Relaxed surfaces of LaBiO3 (R3c)

Miller indices refer to the conventional cell with roughly a = 6.3 Å, c = 15.4 Å. A slab's termination, or an adsorbate's site, needn't be the most stable one. Unless it was free, the lattice is the bulk crystal's, which may come from another functional.

A (11-26) slab (12 Bi, 12 La and 36 O atoms), relaxed in r2SCAN+rVV10 with the first 22 atoms held:
60
Lattice="8.7321 0 0 4.1614 9.942 0 0 0 27.0573" pbc="T T F"
O 7.154 0.84 11.594
O 3.848 8.182 11.642
La 5.045 6.334 12.54
La 9.411 6.334 12.54
O 9.364 8.711 12.603
O 4.052 1.421 12.651
O 2.788 5.346 13.024
O 0.837 0.435 13.132
Bi 7.382 9.415 13.273
Bi 11.748 9.415 13.273
O 7.154 6.862 13.505
O 8.418 4.262 13.552
La 5.25 2.413 14.451
La 9.616 2.413 14.451
O 5.203 4.791 14.514
O 4.052 7.443 14.562
O 7.359 1.426 14.935
O 9.569 6.456 15.043
Bi 3.22 5.495 15.184
Bi 7.586 5.495 15.184
O 2.993 2.941 15.416
O 4.257 0.341 15.463
O 7.282 5.398 8.005
La 9.056 4.198 8.946
O 12.623 9.395 8.934
La 5.149 4.319 9.05
Bi 7.315 7.11 9.312
O 6.957 2.983 9.482
Bi 11.834 7.588 9.53
O 2.598 4.687 9.624
O 3.81 2.11 9.722
O 9.79 8.101 9.711
O 5.413 6.484 9.975
La 0.843 0.349 10.631
La 5.028 0.261 10.57
O 8.194 5.627 10.604
O 9.326 2.758 10.799
O 7.009 9.153 11.095
Bi 3.015 3.304 11.329
O 5.057 4.114 11.408
Bi 7.293 3.062 11.573
O 1.045 0.904 16.339
La 5.346 8.514 16.261
O 8.708 3.508 16.443
La 9.546 8.465 16.395
O 5.483 2.538 16.936
O 7.379 7.371 16.916
Bi 7.782 1.581 17.046
Bi 3.354 1.674 17.191
O 11.779 9.052 17.184
O 4.377 6.49 17.518
La 5.348 4.438 18.223
O 10.175 6.857 18.23
La 9.623 4.645 18.275
O 8.541 9.522 18.327
O 3.076 3.673 18.487
O 5.526 8.775 18.664
Bi 3.348 7.768 18.824
O 7.439 4.626 18.978
Bi 7.42 7.937 18.992

A (02-27) slab (14 Bi, 14 La and 42 O atoms), relaxed in r2SCAN+rVV10 with the first 26 atoms held:
70
Lattice="6.3176 0 0 3.1588 15.9721 0 0 0 27.1536" pbc="T T F"
Bi 6.318 7.724 11.474
O 5.444 0.72 11.93
O 4.649 12.691 11.936
O 2.364 8.582 12.023
La 3.159 1.356 12.108
Bi 3.159 10.624 12.296
O 4.033 3.619 12.752
O 7.113 11.482 12.845
O 4.828 15.591 12.758
La 6.318 4.255 12.93
Bi 6.318 13.523 13.118
O 1.49 2.519 13.58
O 5.444 6.519 13.574
O 8.681 14.381 13.667
La 3.159 7.155 13.752
Bi 6.318 0.451 13.94
O 1.669 5.419 14.402
O 4.033 9.419 14.396
O 3.954 1.309 14.489
La 6.318 10.055 14.574
Bi 3.159 3.351 14.762
O 7.808 8.318 15.224
O 5.444 12.319 15.218
O 5.523 4.209 15.311
La 3.159 12.955 15.396
Bi 6.318 6.251 15.584
O 0.62 3.036 8.051
O 4.104 10.04 8.131
Bi 3.148 11.799 8.277
La 2.852 2.949 8.385
O 2.581 5.198 8.789
La 6.568 5.525 9.021
Bi 6.252 14.961 8.985
O 4.16 0.966 9.096
O 4.719 12.897 9.098
O 7.247 7.852 9.453
La 3.161 8.463 9.634
Bi 6.095 1.925 9.788
O 4.645 15.906 9.827
O 4.915 3.81 9.912
O 2.227 11.075 10.065
O 4.742 6.799 10.235
La 6.156 11.48 10.456
O 2.132 3.023 10.562
O 7.125 14.001 10.666
Bi 3.246 4.917 10.968
O 4.78 9.768 11.097
O 7.202 5.691 11.227
La 3.266 14.482 11.295
O 8.015 11.194 15.88
O 3.966 15.32 15.994
O 3.87 7.08 16.05
La 6.373 15.87 16.308
Bi 3.018 9.152 16.505
O 7.608 13.947 16.561
O 2.221 2.194 16.929
O 5.61 10.015 16.91
La 6.29 3.16 17.211
Bi 6.361 12.192 17.192
O 1.044 5.089 17.441
O 4.236 13.044 17.6
O 4.838 1.126 17.741
La 3.17 6.009 18.016
Bi 3.548 14.983 18.094
O 1.904 8.074 18.191
O 4.302 3.89 18.33
O 5.434 15.775 18.476
La 6.182 8.722 18.732
Bi 3.276 2.079 18.758
O 4.806 7.234 19.065
